Relaxed structures: P-3m1 MgO2H2(0001) on F-43m CdS(111)A

7 cells of MgO2H2(0001) on 4 of CdS(111)A, with [41-50] along [10-1]; the film is strained by +0.4% and +0.4% in the plane and +0.1% along its normal. The learned potential PET-MAD placed the film on the substrate, for up to three pairs of terminations. DFT then relaxed up to 6 Å on each side of the interface, with the rest of the substrate held and the rest of the film rigid, and the same atoms of each slab alone.

The interface (28 Cd, 56 H, 28 Mg, 56 O and 28 S atoms), relaxed in r2SCAN+rVV10:
196
Lattice="8.2902 0 0 -4.1451 7.1795 0 0 0 56" pbc="T T F"
Cd 2.061 1.176 7.362
S 2.071 5.981 8.179
S 0.082 2.338 8.349
S 4.052 2.338 8.328
S -2.072 6.07 8.357
Cd 6.21 3.574 8.979
Cd 2.069 3.78 9.284
Cd 0.167 7.077 9.291
Cd 3.975 7.074 9.296
S 6.218 3.588 11.591
S 2.072 3.595 11.793
S 0.005 7.177 11.797
S 4.141 7.179 11.801
Cd 2.072 1.197 12.576
Cd 6.218 1.197 12.576
Cd 0 4.786 12.576
Cd 4.145 4.786 12.576
S 2.072 1.197 15.114
S 6.218 1.197 15.114
S 0 4.786 15.114
S 4.145 4.786 15.114
Cd 0 2.393 15.96
Cd 4.145 2.393 15.96
Cd -2.073 5.983 15.96
Cd 2.072 5.983 15.96
S 0 2.393 18.499
S 4.145 2.393 18.499
S -2.073 5.983 18.499
S 2.072 5.983 18.499
Cd 0 0 19.345
Cd 4.145 0 19.345
Cd -2.073 3.59 19.345
Cd 2.072 3.59 19.345
S 0 0 21.883
S 4.145 0 21.883
S -2.073 3.59 21.883
S 2.072 3.59 21.883
Cd 2.072 1.197 22.729
Cd 6.218 1.197 22.729
Cd 0 4.786 22.729
Cd 4.145 4.786 22.729
S 2.05 1.192 25.255
S 6.182 1.17 25.271
S -0.011 4.769 25.286
S 4.151 4.765 25.256
Cd -0.022 2.357 26.146
Cd 4.112 2.383 26.11
Cd 2.094 5.949 26.14
Cd -2.093 5.99 26.126
S -0.1 2.143 28.662
S 4.057 2.385 28.687
S 2.243 5.984 28.674
S -2.256 6.093 28.666
Cd -2.013 3.649 28.906
Cd 0.028 7.009 28.893
Cd 1.819 3.619 29.317
H 0.242 0.033 30.845
H 3.111 1.234 30.832
H 6.299 1.765 30.848
H 3.961 4.252 30.807
H -1.644 5.432 30.832
H 1.717 6.2 30.855
H 0.363 2.69 30.959
O 0.942 3.163 31.573
O 3.81 4.145 31.749
O -1.531 5.147 31.745
O 0.252 0.048 31.808
O 3.217 1.031 31.764
O 6.243 2.057 31.762
O 1.46 6.209 31.783
Mg 0.261 4.827 32.708
Mg 5.004 0.708 32.793
Mg 2.643 2.745 32.767
Mg 5.59 3.787 32.756
Mg 3.224 5.839 32.822
Mg -2.118 6.857 32.806
Mg -0.349 1.683 32.898
O 1.448 1.407 33.844
O 4.418 2.423 33.81
O -0.909 3.449 33.78
O 2.019 4.434 33.785
O -0.33 6.518 33.816
O 6.762 0.35 33.903
O 4.998 5.483 33.855
H -0.925 3.53 34.739
H 1.962 4.378 34.743
H 1.49 1.409 34.805
H 4.427 2.44 34.771
H 4.979 5.458 34.816
H -0.288 6.497 34.776
H 6.74 0.347 34.864
H 0.255 0.012 35.416
H 3.25 1.028 35.417
H 6.193 2.078 35.416
H 0.803 3.056 35.418
H 3.775 4.125 35.417
H -1.545 5.201 35.418
H 1.465 6.14 35.417
O 0.254 0.016 36.377
O 3.214 1.042 36.377
O 6.175 2.068 36.377
O 0.846 3.093 36.377
O 3.806 4.119 36.377
O -1.523 5.144 36.377
O 1.438 6.17 36.377
Mg 4.991 0.7 37.412
Mg -0.339 1.725 37.412
Mg 2.622 2.751 37.412
Mg 5.583 3.776 37.412
Mg 0.254 4.802 37.412
Mg 3.214 5.828 37.412
Mg -2.115 6.853 37.412
O 6.767 0.357 38.448
O 1.438 1.382 38.448
O 4.398 2.408 38.448
O -0.931 3.433 38.448
O 2.03 4.459 38.448
O 4.99 5.485 38.448
O -0.339 6.51 38.448
H 6.768 0.357 39.413
H 1.439 1.383 39.413
H 4.4 2.408 39.413
H -0.93 3.434 39.413
H 2.031 4.46 39.413
H 4.992 5.485 39.413
H -0.338 6.511 39.413
H 0.254 0.017 39.989
H 3.215 1.042 39.989
H 6.176 2.068 39.989
H 0.846 3.093 39.989
H 3.807 4.119 39.989
H -1.522 5.145 39.989
H 1.438 6.17 39.989
O 0.254 0.016 40.954
O 3.214 1.042 40.954
O 6.175 2.068 40.954
O 0.846 3.093 40.954
O 3.806 4.119 40.954
O -1.523 5.144 40.954
O 1.438 6.17 40.954
Mg 4.991 0.7 41.989
Mg -0.339 1.725 41.989
Mg 2.622 2.751 41.989
Mg 5.583 3.776 41.989
Mg 0.254 4.802 41.989
Mg 3.214 5.828 41.989
Mg -2.115 6.853 41.989
O 6.767 0.357 43.025
O 1.438 1.382 43.025
O 4.398 2.408 43.025
O -0.931 3.433 43.025
O 2.03 4.459 43.025
O 4.99 5.485 43.025
O -0.339 6.51 43.025
H 6.768 0.357 43.99
H 1.439 1.383 43.99
H 4.4 2.408 43.99
H -0.93 3.434 43.99
H 2.031 4.46 43.99
H 4.992 5.485 43.99
H -0.338 6.511 43.99
H 0.256 0.017 44.612
H 3.217 1.043 44.612
H 6.178 2.069 44.612
H 0.849 3.094 44.612
H 3.809 4.12 44.612
H -1.52 5.146 44.612
H 1.441 6.171 44.612
O 0.259 0.021 45.571
O 3.219 1.046 45.571
O 6.18 2.072 45.571
O 0.851 3.098 45.571
O 3.812 4.123 45.571
O -1.518 5.149 45.571
O 1.443 6.175 45.571
Mg 4.994 0.703 46.614
Mg -0.335 1.728 46.614
Mg 2.625 2.754 46.614
Mg 5.586 3.78 46.614
Mg 0.257 4.805 46.614
Mg 3.218 5.831 46.614
Mg -2.112 6.856 46.614
O 6.77 0.36 47.635
O 1.441 1.386 47.635
O 4.402 2.411 47.635
O -0.928 3.437 47.635
O 2.033 4.463 47.635
O 4.994 5.488 47.635
O -0.335 6.514 47.635
H 6.781 0.363 48.59
H 1.452 1.389 48.59
H 4.412 2.414 48.59
H -0.917 3.44 48.59
H 2.044 4.465 48.59
H 5.004 5.491 48.59
H -0.325 6.517 48.59

The strained slab of P-3m1 MgO2H2(0001) alone (56 H, 28 Mg and 56 O atoms), relaxed in r2SCAN+rVV10:
140
Lattice="8.2902 0 0 -4.1451 7.1795 0 0 0 32" pbc="T T F"
H 0.243 0.004 7.107
H 3.203 1.03 7.107
H 6.164 2.055 7.107
H 0.835 3.081 7.107
H 3.796 4.106 7.107
H -1.534 5.132 7.107
H 1.427 6.158 7.107
O 0.241 0.006 8.063
O 3.202 1.032 8.063
O 6.162 2.057 8.063
O 0.833 3.083 8.063
O 3.794 4.109 8.063
O -1.536 5.134 8.063
O 1.425 6.16 8.063
Mg 4.978 0.69 9.092
Mg -0.351 1.716 9.092
Mg 2.609 2.741 9.092
Mg 5.57 3.767 9.092
Mg 0.241 4.793 9.092
Mg 3.201 5.818 9.092
Mg -2.128 6.844 9.092
O 6.755 0.348 10.131
O 1.425 1.374 10.131
O 4.386 2.399 10.131
O -0.944 3.425 10.131
O 2.017 4.451 10.131
O 4.978 5.476 10.131
O -0.351 6.502 10.131
H 6.753 0.348 11.092
H 1.423 1.374 11.092
H 4.384 2.4 11.092
H -0.945 3.425 11.092
H 2.016 4.451 11.092
H 4.976 5.477 11.092
H -0.353 6.502 11.092
H 0.238 0.007 11.714
H 3.198 1.033 11.714
H 6.159 2.059 11.714
H 0.83 3.084 11.714
H 3.79 4.11 11.714
H -1.539 5.135 11.714
H 1.422 6.161 11.714
O 0.237 0.008 12.675
O 3.198 1.034 12.675
O 6.159 2.059 12.675
O 0.83 3.085 12.675
O 3.79 4.111 12.675
O -1.539 5.136 12.675
O 1.422 6.162 12.675
Mg 4.974 0.691 13.71
Mg -0.355 1.717 13.71
Mg 2.606 2.742 13.71
Mg 5.567 3.768 13.71
Mg 0.237 4.794 13.71
Mg 3.198 5.819 13.71
Mg -2.131 6.845 13.71
O 6.751 0.348 14.746
O 1.421 1.374 14.746
O 4.382 2.399 14.746
O -0.947 3.425 14.746
O 2.013 4.451 14.746
O 4.974 5.476 14.746
O -0.355 6.502 14.746
H 6.752 0.349 15.711
H 1.422 1.374 15.711
H 4.383 2.4 15.711
H -0.946 3.426 15.711
H 2.015 4.451 15.711
H 4.975 5.477 15.711
H -0.354 6.503 15.711
H 0.238 0.008 16.286
H 3.199 1.034 16.286
H 6.159 2.06 16.286
H 0.83 3.085 16.286
H 3.791 4.111 16.286
H -1.539 5.136 16.286
H 1.422 6.162 16.286
O 0.237 0.008 17.251
O 3.198 1.034 17.251
O 6.159 2.059 17.251
O 0.83 3.085 17.251
O 3.79 4.111 17.251
O -1.539 5.136 17.251
O 1.422 6.162 17.251
Mg 4.974 0.691 18.287
Mg -0.355 1.717 18.287
Mg 2.606 2.742 18.287
Mg 5.567 3.768 18.287
Mg 0.237 4.794 18.287
Mg 3.198 5.819 18.287
Mg -2.131 6.845 18.287
O 6.751 0.348 19.322
O 1.421 1.374 19.322
O 4.382 2.399 19.322
O -0.947 3.425 19.322
O 2.013 4.451 19.322
O 4.974 5.476 19.322
O -0.355 6.502 19.322
H 6.752 0.349 20.288
H 1.422 1.374 20.288
H 4.383 2.4 20.288
H -0.946 3.426 20.288
H 2.015 4.451 20.288
H 4.975 5.477 20.288
H -0.354 6.503 20.288
H 0.24 0.009 20.91
H 3.201 1.035 20.91
H 6.162 2.06 20.91
H 0.832 3.086 20.91
H 3.793 4.112 20.91
H -1.536 5.137 20.91
H 1.424 6.163 20.91
O 0.242 0.012 21.869
O 3.203 1.038 21.869
O 6.164 2.064 21.869
O 0.835 3.089 21.869
O 3.795 4.115 21.869
O -1.534 5.141 21.869
O 1.427 6.166 21.869
Mg 4.978 0.694 22.912
Mg -0.352 1.72 22.912
Mg 2.609 2.746 22.912
Mg 5.57 3.771 22.912
Mg 0.241 4.797 22.912
Mg 3.201 5.823 22.912
Mg -2.128 6.848 22.912
O 6.754 0.352 23.932
O 1.425 1.377 23.932
O 4.385 2.403 23.932
O -0.944 3.429 23.932
O 2.017 4.454 23.932
O 4.978 5.48 23.932
O -0.352 6.506 23.932
H 6.765 0.355 24.887
H 1.435 1.38 24.887
H 4.396 2.406 24.887
H -0.933 3.432 24.887
H 2.027 4.457 24.887
H 4.988 5.483 24.887
H -0.341 6.508 24.887

The interface (28 Cd, 56 H, 28 Mg, 56 O and 28 S atoms), relaxed in r2SCAN+rVV10:
196
Lattice="8.2902 0 0 -4.1451 7.1795 0 0 0 56" pbc="T T F"
S 4.142 2.344 6.732
S -2.031 6.013 6.735
S 2.023 6.007 6.733
Cd 4.143 0.003 7.686
Cd 2.458 3.814 7.728
Cd 5.827 3.816 7.722
Cd 4.139 6.735 7.724
S -0.002 0.014 10.215
S -2.066 3.585 10.215
S 2.059 3.585 10.218
S 4.142 0 10.251
Cd 2.086 1.189 11.057
Cd 6.199 1.188 11.056
Cd -0.005 4.804 11.057
Cd 4.142 4.788 11.075
S 2.072 1.197 13.598
S 6.218 1.197 13.598
S 0 4.786 13.598
S 4.145 4.786 13.598
Cd 0 2.393 14.445
Cd 4.145 2.393 14.445
Cd -2.073 5.983 14.445
Cd 2.072 5.983 14.445
S 0 2.393 16.983
S 4.145 2.393 16.983
S -2.073 5.983 16.983
S 2.072 5.983 16.983
Cd 0 0 17.829
Cd 4.145 0 17.829
Cd -2.073 3.59 17.829
Cd 2.072 3.59 17.829
S 0 0 20.367
S 4.145 0 20.367
S -2.073 3.59 20.367
S 2.072 3.59 20.367
Cd 2.072 1.197 21.213
Cd 6.218 1.197 21.213
Cd 0 4.786 21.213
Cd 4.145 4.786 21.213
S 2.072 1.197 23.752
S 6.218 1.197 23.752
S 0 4.786 23.752
S 4.145 4.786 23.752
Cd 0.004 2.391 24.495
Cd 4.144 2.39 24.503
Cd -2.071 5.985 24.5
Cd 2.075 5.981 24.871
S 0.001 2.384 27
S 4.138 2.401 27.01
S -2.08 5.984 27.007
Cd -2.067 3.587 27.285
S 2.061 5.986 27.594
Cd 0.181 0.103 28.183
Cd 3.946 0.116 28.182
Cd 2.063 3.373 28.182
S 2.062 1.198 29.6
H 3.601 0.899 31.529
H 6.82 1.892 31.471
H 1.49 2.71 31.527
H 4.352 3.851 31.481
H -0.988 5.003 31.472
H 2.017 5.977 31.452
H -3.167 7.146 31.524
O 6.767 1.878 32.427
O 4.383 3.912 32.435
O -0.95 4.959 32.428
O 2.019 5.976 32.409
O 3.784 0.852 32.468
O 1.433 2.888 32.466
O -3.301 7.012 32.463
Mg 5.569 0.508 33.44
Mg 0.835 4.607 33.44
Mg 3.798 5.636 33.439
Mg 0.248 1.532 33.502
Mg 3.2 2.553 33.511
Mg 6.164 3.583 33.458
Mg -1.536 6.665 33.505
O 7.339 0.159 34.494
O 4.993 2.214 34.507
O -0.353 3.252 34.504
O 2.611 4.28 34.499
O -2.725 5.285 34.503
O 0.253 6.312 34.498
O 2.018 1.19 34.563
H 7.328 0.139 35.455
H 2.011 1.191 35.524
H 5.038 2.187 35.467
H -0.355 3.299 35.464
H 2.602 4.302 35.46
H -2.769 5.258 35.463
H 0.269 6.315 35.459
H 3.79 0.856 36.092
H 6.799 1.878 36.093
H 1.424 2.902 36.092
H 4.37 3.884 36.093
H -0.967 4.986 36.093
H 2.014 5.979 36.092
H -3.307 7 36.092
O 3.794 0.85 37.053
O 6.755 1.876 37.053
O 1.426 2.901 37.053
O 4.386 3.927 37.053
O -0.943 4.953 37.053
O 2.018 5.978 37.053
O -3.312 7.004 37.053
Mg 5.571 0.508 38.088
Mg 0.241 1.533 38.088
Mg 3.202 2.559 38.088
Mg 6.163 3.585 38.088
Mg 0.833 4.61 38.088
Mg 3.794 5.636 38.088
Mg -1.535 6.662 38.088
O 7.347 0.165 39.124
O 2.018 1.19 39.124
O 4.978 2.216 39.124
O -0.351 3.242 39.124
O 2.61 4.267 39.124
O -2.72 5.293 39.124
O 0.241 6.319 39.124
H 7.348 0.165 40.089
H 2.019 1.191 40.089
H 4.979 2.217 40.089
H -0.35 3.242 40.089
H 2.611 4.268 40.089
H -2.719 5.293 40.089
H 0.242 6.319 40.089
H 3.795 0.851 40.664
H 6.755 1.876 40.664
H 1.426 2.902 40.664
H 4.387 3.927 40.664
H -0.942 4.953 40.664
H 2.018 5.979 40.664
H -3.311 7.004 40.664
O 3.794 0.85 41.63
O 6.755 1.876 41.63
O 1.426 2.901 41.63
O 4.386 3.927 41.63
O -0.943 4.953 41.63
O 2.018 5.978 41.63
O -3.312 7.004 41.63
Mg 5.571 0.508 42.665
Mg 0.241 1.533 42.665
Mg 3.202 2.559 42.665
Mg 6.163 3.585 42.665
Mg 0.833 4.61 42.665
Mg 3.794 5.636 42.665
Mg -1.535 6.662 42.665
O 7.347 0.165 43.7
O 2.018 1.19 43.7
O 4.978 2.216 43.7
O -0.351 3.242 43.7
O 2.61 4.267 43.7
O -2.72 5.293 43.7
O 0.241 6.319 43.7
H 7.348 0.165 44.666
H 2.019 1.191 44.666
H 4.979 2.217 44.666
H -0.35 3.242 44.666
H 2.611 4.268 44.666
H -2.719 5.293 44.666
H 0.242 6.319 44.666
H 3.797 0.851 45.288
H 6.758 1.877 45.288
H 1.428 2.903 45.288
H 4.389 3.928 45.288
H -0.94 4.954 45.288
H 2.02 5.979 45.288
H -3.309 7.005 45.288
O 3.799 0.855 46.246
O 6.76 1.88 46.246
O 1.431 2.906 46.246
O 4.392 3.932 46.246
O -0.938 4.957 46.246
O 2.023 5.983 46.246
O -3.307 7.008 46.246
Mg 5.574 0.511 47.29
Mg 0.245 1.537 47.29
Mg 3.205 2.562 47.29
Mg 6.166 3.588 47.29
Mg 0.837 4.614 47.29
Mg 3.797 5.639 47.29
Mg -1.532 6.665 47.29
O 7.35 0.168 48.31
O 2.021 1.194 48.31
O 4.982 2.22 48.31
O -0.348 3.245 48.31
O 2.613 4.271 48.31
O -2.716 5.297 48.31
O 0.244 6.322 48.31
H 7.361 0.171 49.265
H 2.031 1.197 49.265
H 4.992 2.223 49.265
H -0.337 3.248 49.265
H 2.624 4.274 49.265
H -2.706 5.3 49.265
H 0.255 6.325 49.265
